Relaxed structures: Pm-3m CoAl(110) on Pnma NiSi(001)

3 cells of CoAl(110) on 2 of NiSi(001), with [1-11] along [100]; the film is strained by +4.7% and −3.5% in the plane and +0.1% along its normal. The learned potential PET-MAD placed the film on the substrate, for up to three pairs of terminations. DFT then relaxed up to 6 Å on each side of the interface, with the rest of the substrate held and the rest of the film rigid, and the same atoms of each slab alone.

The interface (18 Al, 18 Co, 20 Ni and 20 Si atoms), relaxed in r2SCAN+rVV10:
76
Lattice="0 5.109 0 -6.657 0 0 0 0 38.4" pbc="T T F"
Si -4.159 0.936 7.046
Si -0.831 0.936 7.046
Ni -5.825 2.421 7.463
Ni -2.497 2.421 7.463
Ni -5.824 5.022 8.125
Ni -2.496 5.022 8.125
Si -4.161 3.463 8.6
Si -0.832 3.463 8.6
Si -5.825 1.612 9.618
Si -2.496 1.612 9.618
Ni -4.161 0.024 10.173
Ni -0.833 0.024 10.173
Ni -4.161 2.599 10.833
Ni -0.832 2.599 10.833
Si -5.824 4.193 11.43
Si -2.496 4.193 11.43
Si -4.161 0.914 12.345
Si -0.832 0.914 12.345
Ni -5.825 2.513 12.933
Ni -2.496 2.513 12.933
Ni -5.825 5.068 13.616
Ni -2.496 5.068 13.616
Si -4.161 3.469 14.204
Si -0.832 3.469 14.204
Si -5.807 1.62 15.132
Si -2.503 1.633 15.132
Ni -0.84 0.037 15.736
Ni -4.153 0.018 15.777
Ni -4.157 2.568 16.383
Ni -0.815 2.608 16.362
Si -2.493 4.127 17.027
Si -5.832 4.174 17.051
Si -0.819 1.028 17.893
Si -4.177 0.813 18.005
Ni -5.575 2.521 18.579
Ni -2.807 2.489 18.629
Ni -2.149 4.944 19.191
Ni -6.112 5.023 19.23
Si -0.868 3.014 19.565
Si -4.148 4.08 19.701
Co -2.65 3.403 21.303
Al -2.699 0.882 21.368
Co -0.465 1.717 21.389
Al -4.925 2.441 21.432
Al -0.413 4.366 21.524
Co -4.864 5.076 21.569
Co -3.767 1.675 23.427
Al -1.559 2.539 23.389
Al -3.768 4.203 23.427
Co -1.581 5.098 23.431
Al -6.012 0.853 23.459
Co -6 3.378 23.452
Al -2.674 0.832 25.424
Co -0.46 1.686 25.419
Al -4.889 2.529 25.425
Co -2.67 3.382 25.409
Al -0.456 4.237 25.421
Co -4.888 5.084 25.422
Al -6.002 0.829 27.418
Co -3.782 1.681 27.406
Al -1.564 2.532 27.418
Co -6.001 3.384 27.406
Al -3.783 4.235 27.418
Co -1.563 5.087 27.406
Al -2.674 0.829 29.407
Co -0.454 1.68 29.368
Al -4.893 2.532 29.407
Co -2.673 3.383 29.368
Al -0.455 4.235 29.407
Co -4.892 5.086 29.368
Co -3.778 1.684 31.296
Co -5.997 3.387 31.296
Co -1.559 5.09 31.296
Al -5.998 0.833 31.459
Al -1.56 2.536 31.459
Al -3.779 4.239 31.459

The strained slab of Pm-3m CoAl(110) alone (18 Al and 18 Co atoms), relaxed in r2SCAN+rVV10:
36
Lattice="0 5.109 0 -6.657 0 0 0 0 24" pbc="T T F"
Al -2.657 0.833 6.924
Al -4.876 2.536 6.924
Al -0.438 4.239 6.924
Co -0.438 1.684 7.105
Co -2.657 3.387 7.105
Co -4.876 5.09 7.105
Al -5.987 0.831 9.002
Co -3.768 1.683 9.027
Al -1.549 2.534 9.002
Co -5.987 3.386 9.027
Al -3.768 4.237 9.002
Co -1.549 5.089 9.027
Al -2.658 0.831 10.994
Co -0.439 1.683 11.006
Al -4.877 2.534 10.994
Co -2.658 3.386 11.006
Al -0.439 4.237 10.994
Co -4.877 5.089 11.006
Al -5.988 0.831 12.997
Co -3.768 1.682 12.985
Al -1.549 2.534 12.997
Co -5.987 3.385 12.985
Al -3.769 4.237 12.997
Co -1.549 5.088 12.985
Co -0.44 1.682 14.947
Co -2.659 3.385 14.947
Co -4.878 5.088 14.947
Al -2.659 0.83 14.986
Al -4.878 2.533 14.986
Al -0.44 4.236 14.986
Co -3.763 1.685 16.875
Co -5.982 3.388 16.875
Co -1.544 5.091 16.875
Al -5.983 0.835 17.039
Al -1.545 2.538 17.039
Al -3.764 4.241 17.039
